Relaxed structures: HfGe2 on InAs(001)

The contact is strained to fit the semiconductor's face, in one or more orientations, and the learned potential PET-MAD chose the terminations. DFT then relaxed each cell, with the semiconductor's middle held.

A periodic cell with two interfaces (As38Ge30Hf20In32), relaxed in r2SCAN:
120
Lattice="8.6379 0 0 0 8.6379 0 -2.6169 -3.4668 39.0468" pbc="T T T"
In 2.16 2.16 0.763
In 6.478 2.16 0.763
In 2.16 6.478 0.763
In 6.478 6.478 0.763
As 2.159 0 2.291
As 6.478 0 2.291
As 2.159 4.319 2.291
As 6.478 4.319 2.291
In 0 0 3.817
In 4.319 0 3.817
In 0 4.319 3.817
In 4.319 4.319 3.817
As 0 2.159 5.344
As 4.319 2.159 5.344
As 0 6.478 5.344
As 4.319 6.478 5.344
In 2.15 2.058 6.88
In 6.488 2.272 6.877
In 2.196 6.385 6.86
In 6.441 6.577 6.858
As 2.351 -0.115 8.402
As 6.652 0.109 8.382
As 1.978 4.22 8.389
As 6.278 4.44 8.399
In 0.161 -0.68 9.803
In -0.175 5.014 9.805
In 4.557 0.053 9.964
In 4.073 4.283 9.97
As 4.3 2.164 11.859
As 0.793 0.452 12.096
As 7.8 3.879 12.092
As 2.681 5.583 12.074
As 5.908 7.386 12.067
Hf 6.899 1.308 12.947
Hf 1.69 3.024 12.948
Hf -0.023 6.484 12.865
Hf 3.425 -0.473 12.964
Hf 5.164 4.803 12.962
Ge 1.691 -1.306 15.036
Ge -0.902 -0.427 15.038
Ge 2.561 1.306 15.044
Ge 6.032 3.025 15.044
Ge 0.854 4.756 15.04
Ge 6.897 5.637 15.034
Ge 5.143 0.453 15.053
Ge -0.025 2.166 15.058
Ge 3.449 3.879 15.053
Ge 4.295 6.486 15.076
Hf 6.032 -1.291 17.187
Hf 0.839 0.434 17.183
Hf 4.295 2.164 17.197
Hf -0.888 3.901 17.189
Hf 2.557 5.621 17.185
Ge 3.432 -0.429 17.844
Ge 6.891 1.299 17.845
Ge 1.703 3.031 17.848
Ge 5.153 4.76 17.849
Ge -0.026 6.487 17.848
Ge 1.701 -1.285 19.637
Ge 5.16 0.44 19.638
Ge -0.023 2.168 19.637
Ge 3.428 3.892 19.644
Ge 6.888 5.62 19.641
Hf -0.89 -0.425 20.307
Hf 2.567 1.292 20.306
Hf 6.022 3.03 20.298
Hf 0.844 4.771 20.303
Hf 4.293 6.485 20.3
Ge 6.021 -1.287 22.44
Ge 4.31 2.185 22.445
Ge 1.703 3.031 22.42
Ge -0.903 3.877 22.444
Ge 3.431 -0.412 22.456
Ge 0.858 0.425 22.459
Ge 6.881 1.295 22.453
Ge 5.163 4.765 22.451
Ge 2.551 5.634 22.456
Ge -0.025 6.474 22.457
Hf 0.027 2.157 24.534
Hf 3.383 3.908 24.531
Hf 1.704 -1.29 24.631
Hf 5.16 0.424 24.553
Hf 6.882 5.637 24.552
As 4.307 -2.103 25.414
As -0.9 -0.476 25.413
As 2.601 1.419 25.436
As 0.804 4.644 25.427
As 6.02 3.027 25.644
In 3.921 2.76 27.539
In -0.507 3.262 27.534
In 3.171 -1.478 27.71
In 0.234 -1.128 27.707
As 3.962 0.675 29.132
As -0.336 1.062 29.111
As 3.737 4.964 29.107
As -0.555 5.351 29.125
In 6.131 0.837 30.632
In 5.913 5.185 30.625
In 1.796 0.913 30.664
In 1.606 5.11 30.662
As 1.702 -1.308 32.141
As 6.021 -1.31 32.175
As 1.702 3.012 32.231
As 6.021 3.012 32.156
In -0.457 -1.307 33.702
In 3.861 -1.307 33.702
In -0.457 3.012 33.702
In 3.861 3.012 33.702
As -0.457 0.852 35.229
As 3.861 0.852 35.229
As -0.457 5.171 35.229
As 3.861 5.171 35.229
In 1.702 0.852 36.756
In 6.021 0.852 36.756
In 1.702 5.171 36.756
In 6.021 5.171 36.756
As 1.702 -1.307 38.283
As 6.021 -1.307 38.283
As 1.702 3.012 38.283
As 6.021 3.012 38.283
